Relaxed point defects in GeN2 (Pa-3)

Each is one defect in a periodic cell, named by the atoms that it adds and removes. Nearby atoms may have rearranged, and its site needn't be the most stable one. Unless it was free, the lattice is the bulk crystal's, which may come from another functional.

Ga in place of one Ge atom (GaGe79N160, charge -1), relaxed in r2SCAN:
240
Lattice="4.6783 9.3565 9.3565 9.3565 -4.6783 9.3565 4.6783 9.3565 -9.3565" pbc="T T T"
N 5.111 8.922 -7.406
N 5.1 7.434 -5.091
N 6.6 9.779 -5.094
Ge 7.017 7.019 -4.679
Ge 7.015 11.694 -4.681
N 4.261 6.597 -4.254
N 8.937 6.598 -4.26
N 7.438 8.94 -4.256
N 7.436 13.615 -4.258
N 5.098 4.259 -2.758
N 6.597 6.598 -2.757
N 5.097 8.937 -2.757
N 9.775 8.938 -2.759
N 6.598 11.276 -2.758
Ge 7.018 4.678 -2.339
Ge 4.677 7.017 -2.339
Ge 9.356 7.017 -2.338
Ge 7.017 9.356 -2.34
Ge 9.357 11.696 -2.339
Ge 7.019 14.037 -2.337
N 2.759 2.764 -1.927
N 4.26 5.098 -1.919
N 8.934 5.098 -1.925
N 7.435 7.436 -1.918
N 8.937 9.776 -1.921
N 7.437 12.113 -1.919
N 8.934 14.45 -1.922
N 5.1 2.759 -0.417
N 6.597 5.097 -0.419
N 11.261 5.093 -0.412
N 5.097 7.436 -0.418
N 9.775 7.438 -0.419
N 6.598 9.775 -0.419
N 11.276 9.781 -0.418
N 9.775 12.115 -0.419
Ga 0 0 0
Ge 2.332 2.324 -0.006
Ge 7.017 2.339 0
Ge 4.677 4.676 0
Ge 9.359 4.68 -0.002
Ge 7.018 7.017 0.001
Ge 11.708 7.012 0.006
Ge 4.678 9.356 0
Ge 9.358 9.356 0
Ge 7.018 11.696 0
Ge 9.354 14.038 0.002
N 4.263 1.922 0.423
N 12.085 4.246 0.435
N 2.76 4.259 0.419
N 7.436 4.26 0.42
N 4.258 6.598 0.42
N 8.933 6.602 0.419
N 13.6 6.628 0.432
N 7.437 8.938 0.42
N 12.112 8.943 0.422
N 8.937 11.276 0.419
N 7.432 13.611 0.42
N 8.945 15.939 0.415
N 1.917 1.918 1.918
N 6.598 1.92 1.921
N 5.098 4.258 1.921
N 9.77 4.257 1.923
N 6.597 6.599 1.92
N 11.27 6.598 1.926
N 5.097 8.937 1.919
N 9.776 8.937 1.92
N 6.599 11.276 1.919
N 11.276 11.276 1.921
N 9.776 13.612 1.924
N 11.283 15.949 1.92
Ge 2.324 -0.006 2.333
Ge 4.676 2.336 2.338
Ge 9.357 2.34 2.339
Ge 2.337 4.676 2.337
Ge 7.017 4.678 2.34
Ge 11.701 4.672 2.327
Ge 4.678 7.017 2.341
Ge 9.357 7.015 2.339
Ge 14.028 7.01 2.325
Ge 7.018 9.356 2.341
Ge 11.697 9.355 2.339
Ge 9.358 11.696 2.34
Ge 7.019 14.035 2.339
Ge 11.695 14.035 2.339
Ge 9.363 16.387 2.335
N 4.258 0.417 2.76
N 2.756 2.756 2.756
N 7.436 2.758 2.76
N 12.115 2.752 2.764
N 4.258 5.097 2.758
N 8.932 5.095 2.76
N 13.62 5.09 2.774
N 7.436 7.437 2.758
N 12.108 7.437 2.765
N 8.938 9.775 2.758
N 13.618 9.778 2.759
N 7.438 12.114 2.758
N 12.115 12.114 2.759
N 8.938 14.454 2.761
N 12.122 16.786 2.759
N 6.599 0.419 4.259
N 11.277 0.419 4.259
N 5.097 2.758 4.259
N 9.776 2.759 4.259
N 6.596 5.096 4.258
N 11.274 5.097 4.259
N 5.098 7.431 4.256
N 9.776 7.436 4.259
N 14.453 7.439 4.259
N 6.602 9.775 4.255
N 11.278 9.776 4.259
N 9.776 12.114 4.26
N 14.455 12.115 4.259
N 11.276 14.454 4.259
Ge 4.677 0 4.677
Ge 9.357 -0.001 4.679
Ge 7.017 2.339 4.678
Ge 11.698 2.339 4.678
Ge 4.677 4.679 4.68
Ge 9.357 4.679 4.677
Ge 14.033 4.68 4.676
Ge 7.017 7.018 4.679
Ge 11.696 7.016 4.677
Ge 4.68 9.354 4.681
Ge 9.357 9.356 4.68
Ge 14.036 9.356 4.677
Ge 7.016 11.695 4.678
Ge 11.697 11.696 4.678
Ge 9.356 14.036 4.678
Ge 14.036 14.035 4.68
N 7.437 -0.419 5.098
N 4.258 1.92 5.098
N 8.937 1.921 5.097
N 7.436 4.258 5.097
N 12.111 4.259 5.101
N 4.26 6.596 5.098
N 8.938 6.598 5.097
N 13.615 6.603 5.101
N 7.439 8.938 5.097
N 12.117 8.939 5.098
N 8.937 11.276 5.097
N 13.616 11.277 5.097
N 7.437 13.615 5.097
N 12.115 13.616 5.098
N 6.591 -2.751 6.597
N 9.775 -0.419 6.595
N 6.598 1.92 6.597
N 11.275 1.921 6.599
N 5.095 4.256 6.597
N 9.775 4.259 6.598
N 6.605 6.598 6.591
N 11.278 6.598 6.598
N 5.093 8.945 6.582
N 9.782 8.939 6.597
N 14.455 8.937 6.598
N 6.598 11.282 6.592
N 11.278 11.277 6.597
N 15.957 11.278 6.6
N 14.455 13.617 6.596
Ge 9.35 -2.352 7.022
Ge 7.018 0 7.018
Ge 11.694 -0.001 7.017
Ge 9.356 2.339 7.017
Ge 7.016 4.68 7.017
Ge 11.695 4.678 7.016
Ge 4.685 7.024 7.032
Ge 9.357 7.02 7.017
Ge 14.035 7.018 7.016
Ge 7.012 9.363 7.029
Ge 11.697 9.356 7.016
Ge 9.356 11.694 7.018
Ge 14.038 11.699 7.018
Ge 16.389 14.041 7.023
N 7.431 -1.915 7.436
N 8.938 0.423 7.432
N 7.437 2.758 7.436
N 12.114 2.759 7.437
N 8.937 5.098 7.437
N 13.616 5.097 7.438
N 7.443 7.437 7.431
N 12.117 7.436 7.436
N 8.943 9.778 7.434
N 13.616 9.776 7.436
N 12.116 12.115 7.436
N 16.796 12.116 7.438
N 9.768 -1.905 8.942
N 11.281 0.423 8.936
N 9.776 2.759 8.937
N 6.601 5.091 8.935
N 11.277 5.097 8.936
N 5.113 7.407 8.924
N 9.78 7.432 8.938
N 14.455 7.436 8.936
N 6.628 9.789 8.921
N 11.277 9.775 8.936
N 15.953 9.776 8.938
N 14.45 12.113 8.934
Ge 9.359 -0.003 9.355
Ge 7.017 2.339 9.357
Ge 11.695 2.338 9.356
Ge 9.355 4.679 9.357
Ge 7.005 7.023 9.35
Ge 11.696 7.018 9.356
Ge 9.354 9.355 9.358
Ge 14.036 9.359 9.356
Ge 16.381 11.711 9.363
N 8.938 1.919 9.775
N 7.438 4.254 9.775
N 12.115 4.259 9.776
N 8.938 6.596 9.775
N 13.616 6.598 9.774
N 7.452 8.942 9.768
N 12.116 8.937 9.776
N 13.613 11.276 9.773
N 9.779 -0.416 11.279
N 11.277 1.921 11.276
N 9.776 4.258 11.277
N 11.278 6.598 11.275
N 9.78 8.936 11.281
N 14.453 8.937 11.275
N 15.954 11.27 11.284
Ge 9.357 2.339 11.696
Ge 11.696 4.678 11.697
Ge 9.357 7.017 11.695
Ge 14.036 7.018 11.696
Ge 11.695 9.356 11.696
N 12.115 2.758 12.114
N 8.938 5.097 12.116
N 13.616 5.098 12.114
N 12.116 7.436 12.114
N 13.615 9.775 12.114
N 11.277 0.42 13.615
N 11.276 5.095 13.613
N 9.776 7.436 13.616
N 14.452 7.438 13.61
Ge 11.698 2.34 14.037
Ge 11.697 7.016 14.036
N 13.613 6.601 14.447
N 12.113 4.255 14.45
N 13.603 5.113 16.763

Mg in place of one Ge atom (Ge35MgN72, charge -2), loosely relaxed in r2SCAN:
108
Lattice="0 -4.6783 -9.3565 -9.3565 0 4.6783 -4.6783 9.3565 0" pbc="T T T"
N -2.763 -2.76 -7.429
N -4.255 -0.425 -7.434
N -4.232 4.229 -7.375
Ge -4.677 -2.344 -7.017
Ge -2.335 -0.002 -7.024
Ge -4.663 2.362 -7.03
Ge -7.003 4.665 -7.048
N -5.092 -4.261 -6.604
N -6.595 -1.911 -6.607
N -1.926 -1.921 -6.591
N -5.092 0.419 -6.6
N -6.595 2.745 -6.591
N -5.089 5.081 -6.57
N -7.375 -4.234 -5.125
N -8.948 -1.894 -5.091
N -4.255 -1.923 -5.095
N -7.429 0.419 -5.097
N -2.757 0.417 -5.102
N -4.256 2.746 -5.087
N -8.927 2.752 -5.101
N -7.434 5.093 -5.101
Ge -7.029 -2.37 -4.689
Ge -2.333 -2.34 -4.68
Ge -9.356 -0.003 -4.678
Ge -4.675 -0.006 -4.68
Ge -7.011 2.334 -4.68
Ge -11.72 2.35 -4.688
Ge -9.354 4.676 -4.68
Ge -4.676 4.679 -4.68
N -5.089 -2.756 -4.252
N -11.28 -0.418 -4.261
N -6.595 -0.429 -4.261
N -1.92 -0.426 -4.267
N -9.773 1.919 -4.264
N -11.244 4.265 -4.272
N -6.601 4.254 -4.255
N -5.094 6.601 -4.251
N -9.8 -2.701 -4.234
N -5.095 1.913 -4.25
N -7.434 -2.762 -2.759
N -8.926 -0.415 -2.754
N -4.252 -0.418 -2.76
N -12.102 1.911 -2.759
N -7.432 1.919 -2.76
N -2.765 1.926 -2.762
N -8.931 4.259 -2.754
N -4.261 4.254 -2.762
N -7.431 6.597 -2.759
Ge -9.365 -2.356 -2.369
Ge -11.724 4.664 -2.352
Ge -7.015 -0.005 -2.344
Ge -2.308 0.008 -2.328
Ge -9.357 2.338 -2.346
Ge -4.674 2.336 -2.336
Ge -7.015 4.68 -2.336
Ge -9.353 7.016 -2.341
Ge -4.666 7.029 -2.313
N -6.597 -1.924 -1.922
N -9.768 0.419 -1.919
N -5.1 0.416 -1.926
N -11.264 2.747 -1.92
N -6.597 2.756 -1.919
N -1.928 2.763 -1.923
N -9.779 5.093 -1.921
N -5.103 5.088 -1.927
N -6.595 7.436 -1.921
N -8.938 -1.928 -0.429
N -7.428 0.42 -0.425
N -2.785 0.412 -0.408
N -8.935 2.761 -0.431
N -4.255 2.756 -0.418
N -12.108 5.101 -0.413
N -7.436 5.104 -0.419
N -2.755 5.097 -0.421
N -8.942 7.429 -0.428
N -4.23 7.376 -0.447
Ge -9.352 -0.005 -0.001
Ge -4.675 -0.003 -0.001
Ge -11.693 2.338 -0.002
Ge -7.018 2.339 0.002
Ge -2.309 2.327 0.009
Ge -9.354 4.679 -0.001
Ge -4.677 4.677 -0.001
Ge -11.698 7.015 0
Ge -7.002 7.047 0.008
N -6.595 -0.419 0.42
N -9.773 1.927 0.406
N -5.1 1.923 0.418
N -11.272 4.258 0.422
N -6.603 4.255 0.416
N -9.777 6.595 0.414
N -5.083 6.569 0.409
N -6.656 8.911 0.443
N -8.941 -0.407 1.891
N -7.435 1.929 1.912
N -8.937 4.256 1.919
N -12.105 6.596 1.911
N -7.435 6.586 1.927
N -8.935 8.934 1.923
Ge -9.365 2.313 2.348
Ge -11.694 4.678 2.343
Ge -7.015 4.676 2.338
Ge -9.355 7.019 2.335
Ge -7.025 0.01 2.365
N -9.799 0.446 2.695
N -11.268 7.435 2.75
N -9.774 5.1 2.754
Mg -14.032 9.355 4.678

Al in place of one Ge atom (AlGe79N160, charge -1), relaxed in r2SCAN:
240
Lattice="4.6783 9.3565 9.3565 9.3565 -4.6783 9.3565 4.6783 9.3565 -9.3565" pbc="T T T"
N 5.099 8.936 -7.449
N 5.098 7.434 -5.096
N 6.6 9.775 -5.097
Ge 7.016 7.017 -4.682
Ge 4.679 9.355 -4.689
Ge 7.014 11.693 -4.683
N 4.259 6.597 -4.257
N 8.938 6.599 -4.258
N 7.437 8.936 -4.259
N 7.436 13.615 -4.26
N 5.098 4.258 -2.759
N 6.6 6.598 -2.757
N 5.097 8.936 -2.759
N 9.774 8.939 -2.759
N 6.599 11.276 -2.759
Ge 2.336 4.672 -2.339
Ge 7.019 4.678 -2.339
Ge 4.68 7.016 -2.341
Ge 9.362 7.016 -2.337
Ge 7.017 9.356 -2.341
Ge 9.356 11.697 -2.341
Ge 7.02 14.039 -2.337
N 2.759 2.76 -1.923
N 4.259 5.096 -1.92
N 8.938 5.097 -1.92
N 7.438 7.436 -1.919
N 8.937 9.777 -1.92
N 7.436 12.115 -1.92
N 8.937 14.454 -1.921
N 5.098 2.759 -0.42
N 6.596 5.097 -0.418
N 11.268 5.094 -0.413
N 5.098 7.436 -0.419
N 9.78 7.435 -0.418
N 6.598 9.777 -0.419
N 11.276 9.778 -0.419
N 9.775 12.115 -0.42
Al 0 0 -0.001
Ge 2.326 2.316 -0.005
Ge 7.018 2.339 0
Ge 4.673 4.675 0.001
Ge 9.366 4.677 0.001
Ge 7.02 7.017 0.001
Ge 11.718 7.005 0.005
Ge 4.678 9.356 0
Ge 9.359 9.352 0
Ge 7.018 11.699 -0.001
Ge 9.358 14.044 -0.001
N 4.26 1.921 0.419
N 2.757 4.253 0.417
N 7.436 4.259 0.42
N 12.127 4.258 0.42
N 4.26 6.599 0.42
N 8.938 6.599 0.42
N 13.616 6.586 0.419
N 7.436 8.938 0.42
N 12.113 8.938 0.419
N 8.938 11.275 0.418
N 7.437 13.616 0.419
N 8.944 15.946 0.416
N 1.921 1.92 1.92
N 6.598 1.919 1.92
N 5.097 4.259 1.92
N 9.775 4.259 1.923
N 6.598 6.599 1.921
N 11.274 6.599 1.923
N 5.097 8.938 1.919
N 9.775 8.938 1.92
N 6.598 11.278 1.919
N 11.277 11.276 1.921
N 9.777 13.615 1.921
N 11.28 15.951 1.921
Ge 2.317 -0.005 2.327
Ge 4.674 2.336 2.336
Ge 9.36 2.342 2.339
Ge 2.337 4.674 2.337
Ge 7.017 4.677 2.341
Ge 11.708 4.673 2.319
Ge 4.678 7.016 2.342
Ge 9.361 7.017 2.338
Ge 14.031 7.004 2.316
Ge 7.018 9.357 2.342
Ge 11.696 9.353 2.337
Ge 9.357 11.698 2.339
Ge 7.021 14.04 2.338
Ge 11.695 14.039 2.339
Ge 9.362 16.395 2.328
N 4.254 0.417 2.757
N 2.758 2.758 2.758
N 7.436 2.757 2.758
N 12.114 2.755 2.762
N 4.258 5.097 2.758
N 8.935 5.097 2.759
N 13.62 5.091 2.766
N 7.437 7.437 2.76
N 12.113 7.437 2.761
N 8.937 9.777 2.758
N 13.616 9.775 2.759
N 7.436 12.116 2.758
N 12.115 12.115 2.759
N 8.94 14.458 2.757
N 12.116 16.79 2.759
N 6.597 0.421 4.258
N 11.276 0.419 4.259
N 5.097 2.76 4.258
N 9.775 2.758 4.26
N 6.598 5.098 4.26
N 11.278 5.095 4.255
N 5.097 7.437 4.259
N 9.776 7.437 4.259
N 14.452 7.434 4.253
N 6.598 9.777 4.259
N 11.276 9.776 4.258
N 9.776 12.115 4.258
N 14.454 12.114 4.26
N 11.277 14.452 4.261
Ge 4.676 0 4.674
Ge 9.357 -0.002 4.682
Ge 7.017 2.34 4.677
Ge 11.696 2.34 4.674
Ge 4.677 4.683 4.68
Ge 9.361 4.679 4.677
Ge 7.017 7.021 4.683
Ge 11.697 7.014 4.673
Ge 9.353 9.356 4.68
Ge 14.036 9.352 4.676
Ge 7.017 11.695 4.682
Ge 11.696 11.695 4.679
Ge 9.356 14.036 4.675
Ge 14.038 14.034 4.682
N 7.436 -0.418 5.096
N 4.259 1.921 5.096
N 8.937 1.92 5.098
N 7.438 4.259 5.098
N 12.115 4.258 5.097
N 4.262 6.6 5.103
N 8.938 6.598 5.097
N 13.616 6.598 5.097
N 7.435 8.94 5.102
N 12.115 8.936 5.096
N 8.939 11.277 5.096
N 13.617 11.275 5.099
N 7.437 13.616 5.097
N 12.116 13.614 5.098
N 6.597 -2.756 6.597
N 9.773 -0.424 6.599
N 6.598 1.919 6.597
N 11.277 1.918 6.598
N 5.098 4.26 6.598
N 9.776 4.258 6.599
N 6.601 6.598 6.595
N 11.277 6.598 6.597
N 5.094 8.944 6.589
N 9.778 8.937 6.597
N 14.456 8.937 6.598
N 6.599 11.28 6.595
N 11.277 11.277 6.598
N 15.955 11.276 6.598
N 14.46 13.618 6.6
Ge 9.352 -2.36 7.028
Ge 7.018 -0.004 7.017
Ge 9.356 2.337 7.017
Ge 7.017 4.682 7.019
Ge 11.695 4.677 7.014
Ge 4.683 7.031 7.039
Ge 9.353 7.018 7.018
Ge 14.035 7.018 7.014
Ge 7.005 9.361 7.038
Ge 11.696 9.357 7.016
Ge 9.353 11.693 7.017
Ge 14.04 11.699 7.02
Ge 16.396 14.04 7.029
N 7.433 -1.917 7.436
N 8.937 0.419 7.436
N 7.436 2.759 7.435
N 12.115 2.757 7.437
N 8.938 5.096 7.436
N 13.616 5.097 7.437
N 7.439 7.436 7.433
N 12.115 7.435 7.435
N 8.939 9.775 7.433
N 13.616 9.776 7.436
N 12.116 12.115 7.437
N 16.792 12.114 7.436
N 9.77 -1.911 8.94
N 11.277 0.418 8.937
N 9.775 2.76 8.938
N 6.601 5.097 8.937
N 11.277 5.097 8.936
N 5.098 7.449 8.936
N 9.775 7.436 8.937
N 14.453 7.436 8.936
N 6.586 9.776 8.936
N 11.277 9.775 8.936
N 15.957 9.782 8.939
N 14.454 12.113 8.938
Ge 9.356 -0.009 9.357
Ge 7.018 2.339 9.356
Ge 11.695 2.336 9.357
Ge 9.354 4.683 9.357
Ge 6.996 7.03 9.352
Ge 11.693 7.018 9.355
Ge 9.348 9.357 9.355
Ge 14.04 9.36 9.355
Ge 16.388 11.719 9.361
N 8.938 1.92 9.776
N 7.437 4.257 9.776
N 12.115 4.258 9.775
N 8.933 6.6 9.774
N 13.615 6.598 9.775
N 7.446 8.941 9.769
N 12.118 8.938 9.774
N 13.616 11.276 9.776
N 9.776 -0.419 11.277
N 11.277 1.92 11.276
N 9.777 4.258 11.276
N 11.275 6.598 11.275
N 9.776 8.937 11.277
N 14.455 8.938 11.276
N 15.955 11.274 11.279
Ge 9.357 2.337 11.697
Ge 11.696 4.679 11.697
Ge 9.351 7.018 11.693
Ge 14.034 7.019 11.697
Ge 11.694 9.356 11.696
N 12.115 2.759 12.115
N 8.939 5.096 12.115
N 13.616 5.098 12.115
N 12.113 7.436 12.114
N 13.615 9.776 12.115
N 11.277 0.42 13.616
N 11.276 5.098 13.615
N 9.776 7.436 13.615
N 14.454 7.437 13.613
Ge 11.699 2.341 14.039
Ge 14.034 4.68 14.044
Ge 11.697 7.018 14.038
N 12.114 4.259 14.453
N 13.616 6.601 14.452
N 13.614 5.099 16.804

Rh in place of one Ge atom (Ge35N72Rh, charge -1), loosely relaxed in r2SCAN:
108
Lattice="0 -4.6783 -9.3565 -9.3565 0 4.6783 -4.6783 9.3565 0" pbc="T T T"
N -2.757 -2.76 -7.432
N -4.256 -0.424 -7.435
N -4.248 4.242 -7.4
Ge -4.675 -2.345 -7.016
Ge -2.336 -0.001 -7.022
Ge -4.672 2.345 -7.022
Ge -7.011 4.672 -7.028
N -5.093 -4.262 -6.6
N -6.594 -1.916 -6.603
N -1.921 -1.92 -6.594
N -5.094 0.417 -6.599
N -6.597 2.75 -6.597
N -5.092 5.088 -6.576
N -7.395 -4.254 -5.112
N -8.94 -1.898 -5.096
N -4.254 -1.921 -5.097
N -7.43 0.42 -5.098
N -2.758 0.418 -5.101
N -8.933 2.753 -5.099
N -4.256 2.753 -5.091
N -7.433 5.095 -5.098
Ge -7.022 -2.356 -4.683
Ge -2.333 -2.34 -4.679
Ge -9.353 0 -4.68
Ge -4.675 -0.003 -4.679
Ge -11.705 2.343 -4.685
Ge -7.013 2.336 -4.682
Ge -9.35 4.677 -4.679
Ge -4.676 4.678 -4.676
N -5.089 -2.757 -4.257
N -9.789 -2.72 -4.251
N -11.275 -0.421 -4.261
N -6.595 -0.426 -4.262
N -1.92 -0.423 -4.266
N -9.774 1.918 -4.261
N -5.095 1.916 -4.255
N -11.247 4.257 -4.265
N -6.598 4.254 -4.256
N -5.093 6.6 -4.254
N -7.435 -2.762 -2.761
N -8.931 -0.416 -2.758
N -4.254 -0.42 -2.759
N -12.105 1.917 -2.76
N -7.432 1.918 -2.76
N -2.76 1.922 -2.761
N -8.93 4.259 -2.756
N -4.26 4.255 -2.76
N -7.431 6.598 -2.757
Ge -9.357 -2.348 -2.353
Ge -7.016 -0.004 -2.343
Ge -2.323 0.002 -2.333
Ge -9.354 2.339 -2.341
Ge -4.675 2.335 -2.339
Ge -11.706 4.674 -2.347
Ge -7.015 4.678 -2.337
Ge -9.355 7.015 -2.341
Ge -4.672 7.024 -2.327
N -6.599 -1.923 -1.923
N -9.771 0.42 -1.921
N -5.099 0.415 -1.924
N -11.269 2.753 -1.919
N -6.597 2.756 -1.92
N -1.924 2.758 -1.921
N -9.775 5.093 -1.921
N -5.099 5.091 -1.923
N -6.595 7.437 -1.919
N -8.937 -1.925 -0.426
N -7.432 0.42 -0.423
N -2.78 0.414 -0.414
N -8.936 2.758 -0.425
N -4.256 2.756 -0.42
N -12.111 5.097 -0.415
N -7.436 5.101 -0.419
N -2.756 5.095 -0.42
N -8.942 7.432 -0.425
N -4.244 7.398 -0.428
Ge -9.354 -0.004 -0.006
Ge -4.678 -0.002 -0.001
Ge -11.693 2.337 -0.001
Ge -7.017 2.34 0.001
Ge -2.327 2.331 0.003
Ge -9.354 4.677 -0.002
Ge -4.678 4.674 0
Ge -11.697 7.014 -0.003
Ge -7.009 7.029 0.002
N -6.596 -0.42 0.417
N -9.774 1.922 0.412
N -5.097 1.922 0.418
N -11.272 4.256 0.421
N -6.6 4.255 0.417
N -9.777 6.596 0.415
N -5.091 6.573 0.416
N -6.633 8.926 0.434
N -8.936 -0.414 1.892
N -7.433 1.923 1.916
N -8.937 4.258 1.919
N -12.109 6.594 1.912
N -7.435 6.589 1.923
N -8.936 8.935 1.92
Ge -7.019 0.002 2.349
Ge -9.357 2.328 2.343
Ge -11.694 4.676 2.341
Ge -7.015 4.675 2.338
Ge -9.355 7.018 2.335
N -9.781 0.432 2.716
N -9.775 5.098 2.754
N -11.273 7.434 2.751
Rh -9.354 0.003 4.673

Rh in place of one Ge atom (Ge35N72Rh, charge +1), loosely relaxed in r2SCAN:
108
Lattice="0 -4.6783 -9.3565 -9.3565 0 4.6783 -4.6783 9.3565 0" pbc="T T T"
N -2.75 -2.753 -7.432
N -4.254 -0.416 -7.433
N -4.26 4.275 -7.403
Ge -4.674 -2.334 -7.012
Ge -7.013 0.004 -7.013
Ge -2.335 0.006 -7.014
Ge -4.675 2.344 -7.001
Ge -7.019 4.683 -7.012
N -5.09 -4.259 -6.595
N -6.593 -1.913 -6.594
N -1.918 -1.913 -6.593
N -5.09 0.423 -6.6
N -6.597 2.761 -6.594
N -5.087 5.099 -6.583
N -7.405 -4.261 -5.089
N -8.941 -1.914 -5.087
N -4.254 -1.916 -5.091
N -7.431 0.425 -5.094
N -2.754 0.425 -5.095
N -8.932 2.76 -5.093
N -4.259 2.758 -5.086
N -7.427 5.101 -5.095
Ge -7 -2.334 -4.672
Ge -2.334 -2.332 -4.674
Ge -9.349 0.009 -4.676
Ge -4.672 0.005 -4.676
Ge -11.687 2.338 -4.673
Ge -7.012 2.343 -4.673
Rh -14.026 4.679 -4.672
Ge -9.344 4.682 -4.673
Ge -4.675 4.682 -4.665
N -5.086 -2.752 -4.256
N -9.759 -2.734 -4.266
N -11.271 -0.411 -4.258
N -6.596 -0.417 -4.256
N -1.916 -0.414 -4.261
N -9.772 1.931 -4.258
N -5.094 1.923 -4.255
N -11.262 4.272 -4.261
N -6.595 4.262 -4.254
N -5.09 6.609 -4.252
N -7.43 -2.753 -2.754
N -8.934 -0.412 -2.751
N -4.253 -0.411 -2.752
N -12.108 1.927 -2.753
N -7.431 1.924 -2.755
N -2.756 1.926 -2.757
N -8.931 4.266 -2.75
N -4.256 4.261 -2.751
N -7.432 6.602 -2.755
Ge -9.349 -2.326 -2.331
Ge -4.675 -2.334 -2.335
Ge -7.013 0.004 -2.335
Ge -2.336 0.002 -2.346
Ge -9.352 2.347 -2.335
Ge -4.674 2.341 -2.335
Ge -11.69 4.686 -2.325
Ge -7.013 4.682 -2.335
Ge -4.676 7.013 -2.338
N -6.594 -1.914 -1.914
N -9.77 0.426 -1.917
N -5.095 0.421 -1.921
N -11.271 2.762 -1.913
N -6.595 2.762 -1.915
N -1.919 2.761 -1.916
N -9.773 5.098 -1.918
N -5.093 5.099 -1.918
N -6.596 7.44 -1.916
N -8.936 -1.921 -0.416
N -7.432 0.426 -0.416
N -2.764 0.417 -0.41
N -8.932 2.766 -0.415
N -4.254 2.756 -0.412
N -12.11 5.101 -0.409
N -7.431 5.105 -0.414
N -2.754 5.099 -0.411
N -8.939 7.44 -0.414
N -4.267 7.417 -0.402
Ge -9.352 0.006 -0.002
Ge -4.682 0.006 0.003
Ge -11.691 2.343 0.004
Ge -7.014 2.345 0.004
Ge -2.34 2.351 0.003
Ge -9.355 4.683 0.006
Ge -4.677 4.678 0.007
Ge -11.692 7.019 0.004
Ge -7.025 7.022 0.004
N -6.6 -0.413 0.425
N -9.767 1.93 0.417
N -5.095 1.927 0.424
N -11.272 4.262 0.425
N -6.595 4.263 0.424
N -9.77 6.604 0.42
N -5.085 6.598 0.419
N -6.619 8.952 0.418
N -8.94 -0.411 1.917
N -7.43 1.927 1.925
N -8.936 4.263 1.93
N -12.108 6.6 1.923
N -7.433 6.601 1.925
N -8.936 8.946 1.923
Ge -7.007 0.004 2.342
Ge -9.353 2.344 2.332
Ge -11.692 4.682 2.344
Ge -9.353 7.021 2.342
N -9.767 0.413 2.736
N -9.773 5.102 2.763
N -11.276 7.44 2.762

Rh in place of one Ge atom (Ge35N72Rh, atomic moments summing to 0.9 μB), loosely relaxed in r2SCAN:
108
Lattice="0 -4.6783 -9.3565 -9.3565 0 4.6783 -4.6783 9.3565 0" pbc="T T T"
N -2.751 -2.764 -7.437
N -4.252 -0.428 -7.439
N -4.257 4.256 -7.407
Ge -4.672 -2.347 -7.019
Ge -2.333 -0.006 -7.022
Ge -4.673 2.333 -7.017
Ge -7.015 4.67 -7.023
N -5.09 -4.268 -6.602
N -6.591 -1.923 -6.603
N -1.916 -1.924 -6.598
N -5.09 0.412 -6.603
N -6.595 2.748 -6.602
N -5.09 5.088 -6.584
N -7.397 -4.265 -5.102
N -8.937 -1.916 -5.098
N -4.252 -1.927 -5.099
N -7.429 0.414 -5.101
N -2.755 0.414 -5.103
N -8.931 2.748 -5.101
N -4.255 2.748 -5.095
N -7.429 5.09 -5.101
Ge -7.007 -2.348 -4.681
Ge -2.333 -2.344 -4.681
Ge -9.349 -0.004 -4.683
Ge -4.672 -0.008 -4.682
Ge -11.691 2.331 -4.682
Ge -7.011 2.33 -4.683
Ge -9.345 4.671 -4.682
Ge -4.673 4.671 -4.675
N -5.086 -2.763 -4.261
N -9.77 -2.737 -4.264
N -11.271 -0.424 -4.263
N -6.593 -0.428 -4.263
N -1.916 -0.426 -4.268
N -9.771 1.915 -4.263
N -5.092 1.911 -4.26
N -6.594 4.25 -4.26
N -11.254 4.255 -4.267
N -5.09 6.595 -4.258
N -7.429 -2.764 -2.761
N -8.93 -0.422 -2.759
N -4.253 -0.424 -2.76
N -12.105 1.914 -2.761
N -7.43 1.914 -2.762
N -2.756 1.915 -2.764
N -4.254 4.25 -2.76
N -8.929 4.254 -2.759
N -7.431 6.591 -2.761
Ge -9.35 -2.343 -2.344
Ge -7.012 -0.006 -2.343
Ge -2.332 -0.008 -2.347
Ge -9.351 2.335 -2.342
Ge -4.673 2.329 -2.342
Ge -11.693 4.672 -2.34
Ge -7.012 4.671 -2.341
Ge -9.351 7.01 -2.342
Ge -4.673 7.008 -2.339
N -6.593 -1.926 -1.922
N -9.769 0.414 -1.923
N -5.095 0.411 -1.926
N -11.268 2.75 -1.92
N -1.919 2.75 -1.923
N -6.594 2.751 -1.922
N -9.772 5.088 -1.925
N -5.093 5.086 -1.926
N -6.594 7.429 -1.923
N -8.934 -1.93 -0.424
N -7.43 0.415 -0.424
N -2.769 0.41 -0.419
N -4.253 2.748 -0.421
N -8.932 2.754 -0.425
N -12.108 5.091 -0.418
N -7.432 5.093 -0.421
N -2.753 5.09 -0.421
N -8.936 7.428 -0.424
N -4.255 7.395 -0.419
Ge -9.351 -0.005 -0.008
Ge -4.678 -0.006 -0.004
Ge -11.69 2.332 -0.003
Ge -7.013 2.334 -0.002
Ge -2.333 2.335 -0.001
Ge -9.352 4.672 -0.002
Ge -4.674 4.666 -0.002
Ge -11.691 7.009 -0.003
Ge -7.015 7.013 -0.003
N -6.595 -0.426 0.417
N -9.769 1.918 0.41
N -5.094 1.915 0.417
N -11.27 4.251 0.418
N -6.595 4.251 0.416
N -9.771 6.592 0.413
N -5.088 6.574 0.415
N -6.621 8.934 0.415
N -8.936 -0.421 1.903
N -7.429 1.916 1.917
N -8.934 4.253 1.919
N -12.107 6.588 1.913
N -7.433 6.588 1.919
N -8.934 8.932 1.916
Ge -7.01 -0.006 2.338
Ge -9.351 2.332 2.332
Ge -11.69 4.67 2.337
Ge -7.012 4.672 2.336
Ge -9.351 7.011 2.334
N -9.772 0.412 2.724
N -9.772 5.092 2.755
N -11.273 7.428 2.752
Rh -14.022 9.346 4.674
